Relaxed structures: Fm-3m TaC(100) on R32 Ni3S2(10-11)

8 cells of TaC(100) on 5 of Ni3S2(10-11), with [010] along [2-31-1]; the film is strained by +1.4% and +0.4% in the plane and +0.0% along its normal. The learned potential PET-MAD placed the film on the substrate, for up to three pairs of terminations. DFT then relaxed up to 6 Å on each side of the interface, with the rest of the substrate held and the rest of the film rigid, and the same atoms of each slab alone.

The interface (48 C, 45 Ni, 30 S and 48 Ta atoms), relaxed in r2SCAN+rVV10:
171
Lattice="-8.0037 4.0212 0 -4.0993 -8.0423 0 0 0 38.4" pbc="T T F"
S -11.088 -2.97 7.388
S -7.066 -2.97 7.388
S -3.045 -2.97 7.388
S -7.028 1.051 7.388
S -3.006 1.051 7.388
Ni -9.087 -3.802 7.521
Ni -5.066 -3.802 7.521
Ni -9.048 0.219 7.521
Ni -5.027 0.219 7.521
Ni -1.005 0.219 7.521
Ni -7.023 -4.97 8.38
Ni -3.001 -4.97 8.38
Ni -6.984 -0.949 8.38
Ni -2.962 -0.949 8.38
Ni -6.945 3.072 8.38
S -9.02 -4.945 9.411
S -4.999 -4.945 9.411
S -8.981 -0.923 9.411
S -4.96 -0.923 9.411
S -0.939 -0.924 9.411
Ni -3.978 -6.933 9.478
Ni -7.96 -2.912 9.478
Ni -3.939 -2.912 9.478
Ni -7.921 1.109 9.478
Ni -3.9 1.109 9.478
Ni -9.048 -3.977 11.41
Ni -5.027 -3.977 11.41
Ni -9.009 0.044 11.41
Ni -4.988 0.044 11.41
Ni -0.967 0.044 11.41
S -11.036 -2.979 11.456
S -7.015 -2.98 11.456
S -2.994 -2.979 11.456
S -6.976 1.042 11.456
S -2.955 1.042 11.456
Ni -7.027 -5.009 12.435
Ni -3.005 -5.009 12.435
Ni -6.987 -0.988 12.435
Ni -2.966 -0.988 12.435
Ni -6.949 3.034 12.435
Ni -4.052 -6.979 13.436
S -9.047 -5.009 13.384
S -5.032 -4.977 13.423
Ni -8.028 -2.97 13.448
S -9.004 -0.951 13.436
S -4.995 -0.972 13.432
S -0.964 -0.976 13.388
Ni -4.021 -2.968 13.478
Ni -7.987 1.046 13.479
Ni -4.002 1.024 13.471
Ni -9.094 -4.047 15.343
S -11.086 -3.026 15.406
Ni -1.061 0.052 15.354
Ni -5.078 -3.985 15.465
S -7.091 -3.057 15.462
S -3.043 -2.987 15.482
Ni -5.059 -0.005 15.547
Ni -9.058 0.098 15.499
S -7.049 1.013 15.515
S -3.086 0.965 15.469
Ni -3.04 -5.039 16.393
Ni -7.013 3.045 16.435
Ni -7.125 -0.994 16.508
Ni -7.076 -5.139 16.57
Ni -3.043 -1.06 16.656
S -9.094 -4.942 17.347
S -0.971 -0.74 17.319
S -4.958 -5.096 17.363
Ni -8.246 -2.969 17.422
S -5.179 -1.293 17.386
S -9.134 -0.95 17.473
Ni -4.06 -3.123 18.027
Ni -8.365 1.288 18.015
Ni -4.269 0.581 18.115
Ni -5.804 -6.924 18.244
C -3.604 -2.99 19.904
C -8.581 1.999 19.884
C -9.698 -5.003 20.032
Ta -4.646 -5.01 20.014
C -6.656 -3.985 19.964
Ta -8.673 -3.011 20.027
C -10.68 -2.017 19.967
Ta -5.708 -2.012 20.034
C -7.59 -0.993 20.015
Ta -2.6 -0.996 19.983
Ta -9.592 -0.059 19.965
C -4.594 0.061 19.962
C -5.666 -7.011 20.076
Ta -7.679 -5.908 20.069
Ta -11.63 -4 20.108
Ta -6.563 1.042 20.094
Ta -3.572 -2.981 22.148
C -2.6 -0.984 22.125
Ta -5.723 -7.043 22.189
C -7.667 -6.018 22.197
C -4.645 -5.008 22.179
C -11.679 -4.002 22.18
Ta -6.682 -3.98 22.231
C -8.656 -2.977 22.185
Ta -10.607 -1.967 22.231
C -5.622 -1.981 22.162
Ta -7.68 -1.025 22.229
C -9.629 0 22.155
Ta -4.533 0.005 22.177
C -6.596 1.023 22.182
Ta -8.675 1.991 22.18
Ta -9.624 -4.963 22.26
C -5.667 -7.009 24.426
Ta -7.678 -5.956 24.4
C -9.686 -5.012 24.449
Ta -4.643 -4.944 24.372
Ta -11.679 -4.047 24.367
C -6.635 -3.998 24.441
Ta -8.646 -3.043 24.394
C -3.633 -2.999 24.403
C -10.659 -1.985 24.433
Ta -5.616 -2.03 24.367
C -7.616 -0.976 24.432
Ta -2.595 -1.045 24.378
C -4.601 0.027 24.409
Ta -9.633 0.077 24.387
Ta -6.603 1.074 24.367
C -8.589 2.032 24.412
Ta -5.672 -7.013 26.643
C -7.673 -6.007 26.643
Ta -9.674 -5.002 26.643
C -4.647 -5.002 26.643
C -11.675 -3.997 26.643
Ta -6.648 -3.997 26.643
C -8.649 -2.991 26.643
Ta -3.622 -2.992 26.643
Ta -10.65 -1.986 26.643
C -5.623 -1.986 26.643
Ta -7.624 -0.981 26.643
C -2.597 -0.981 26.643
C -9.625 0.024 26.643
Ta -4.598 0.024 26.643
C -6.599 1.03 26.643
Ta -8.6 2.035 26.643
Ta -7.672 -6.008 28.811
Ta -4.647 -5.002 28.811
Ta -11.674 -3.997 28.811
Ta -8.649 -2.992 28.811
Ta -5.623 -1.986 28.811
Ta -2.597 -0.981 28.811
Ta -9.625 0.024 28.811
Ta -6.599 1.03 28.811
C -5.671 -7.012 28.886
C -9.673 -5.001 28.886
C -6.648 -3.996 28.886
C -3.622 -2.991 28.886
C -10.649 -1.986 28.886
C -7.624 -0.98 28.886
C -4.598 0.025 28.886
C -8.6 2.036 28.886
Ta -5.668 -7.008 30.939
Ta -9.67 -4.998 30.939
Ta -6.644 -3.992 30.939
Ta -3.618 -2.987 30.939
Ta -10.646 -1.982 30.939
Ta -7.62 -0.976 30.939
Ta -4.594 0.029 30.939
Ta -8.596 2.039 30.939
C -7.669 -6.006 31.155
C -4.643 -5 31.155
C -11.671 -3.995 31.155
C -8.645 -2.99 31.155
C -5.619 -1.984 31.155
C -2.593 -0.979 31.155
C -9.621 0.026 31.155
C -6.595 1.031 31.155

The strained slab of Fm-3m TaC(100) alone (48 C and 48 Ta atoms), relaxed in r2SCAN+rVV10:
96
Lattice="-8.0037 4.0212 0 -4.0993 -8.0423 0 0 0 25.6" pbc="T T F"
C -5.327 -7.093 7.191
C -9.329 -5.082 7.191
C -6.303 -4.077 7.191
C -3.277 -3.072 7.191
C -10.305 -2.067 7.191
C -7.279 -1.061 7.191
C -4.253 -0.056 7.191
C -8.255 1.955 7.191
Ta -7.327 -6.088 7.372
Ta -4.302 -5.082 7.372
Ta -11.329 -4.077 7.372
Ta -8.304 -3.072 7.372
Ta -5.278 -2.067 7.372
Ta -2.252 -1.061 7.372
Ta -9.28 -0.056 7.372
Ta -6.254 0.949 7.372
C -7.328 -6.088 9.438
C -4.302 -5.083 9.438
C -11.33 -4.077 9.438
C -8.304 -3.072 9.438
C -5.278 -2.067 9.438
C -2.252 -1.062 9.438
C -9.28 -0.056 9.438
C -6.254 0.949 9.438
Ta -5.327 -7.093 9.496
Ta -9.329 -5.083 9.496
Ta -6.303 -4.077 9.496
Ta -3.277 -3.072 9.496
Ta -10.305 -2.067 9.496
Ta -7.279 -1.062 9.496
Ta -4.253 -0.056 9.496
Ta -8.255 1.954 9.496
Ta -7.329 -6.085 11.645
Ta -4.303 -5.08 11.645
Ta -11.331 -4.074 11.645
Ta -8.305 -3.069 11.645
Ta -5.279 -2.064 11.645
Ta -2.253 -1.058 11.645
Ta -9.281 -0.053 11.645
Ta -6.255 0.952 11.645
C -5.328 -7.09 11.696
C -9.33 -5.08 11.696
C -6.304 -4.074 11.696
C -3.278 -3.069 11.696
C -10.306 -2.064 11.696
C -7.28 -1.058 11.696
C -4.254 -0.053 11.696
C -8.256 1.957 11.696
Ta -5.327 -7.093 13.907
C -7.327 -6.087 13.907
Ta -9.328 -5.082 13.907
C -4.302 -5.082 13.907
C -11.329 -4.077 13.907
Ta -6.303 -4.077 13.907
C -8.303 -3.071 13.907
Ta -3.277 -3.071 13.907
Ta -10.304 -2.066 13.907
C -5.278 -2.066 13.907
Ta -7.279 -1.061 13.907
C -2.252 -1.061 13.907
C -9.28 -0.056 13.907
Ta -4.253 -0.055 13.907
C -6.254 0.95 13.907
Ta -8.255 1.955 13.907
C -5.326 -7.092 16.15
Ta -7.327 -6.088 16.075
C -9.328 -5.081 16.15
Ta -4.301 -5.082 16.075
Ta -11.329 -4.077 16.075
C -6.302 -4.076 16.15
Ta -8.303 -3.072 16.075
C -3.276 -3.071 16.15
C -10.304 -2.065 16.15
Ta -5.277 -2.066 16.075
C -7.278 -1.06 16.15
Ta -2.252 -1.061 16.075
Ta -9.279 -0.056 16.075
C -4.253 -0.055 16.15
Ta -6.253 0.95 16.075
C -8.255 1.956 16.15
Ta -5.322 -7.088 18.203
Ta -9.324 -5.078 18.203
Ta -6.298 -4.072 18.203
Ta -3.273 -3.067 18.203
Ta -10.3 -2.062 18.203
Ta -7.275 -1.056 18.203
Ta -4.249 -0.051 18.203
Ta -8.251 1.96 18.203
C -7.323 -6.085 18.419
C -4.298 -5.08 18.419
C -11.325 -4.075 18.419
C -8.3 -3.07 18.419
C -5.274 -2.064 18.419
C -2.248 -1.059 18.419
C -9.276 -0.054 18.419
C -6.25 0.952 18.419
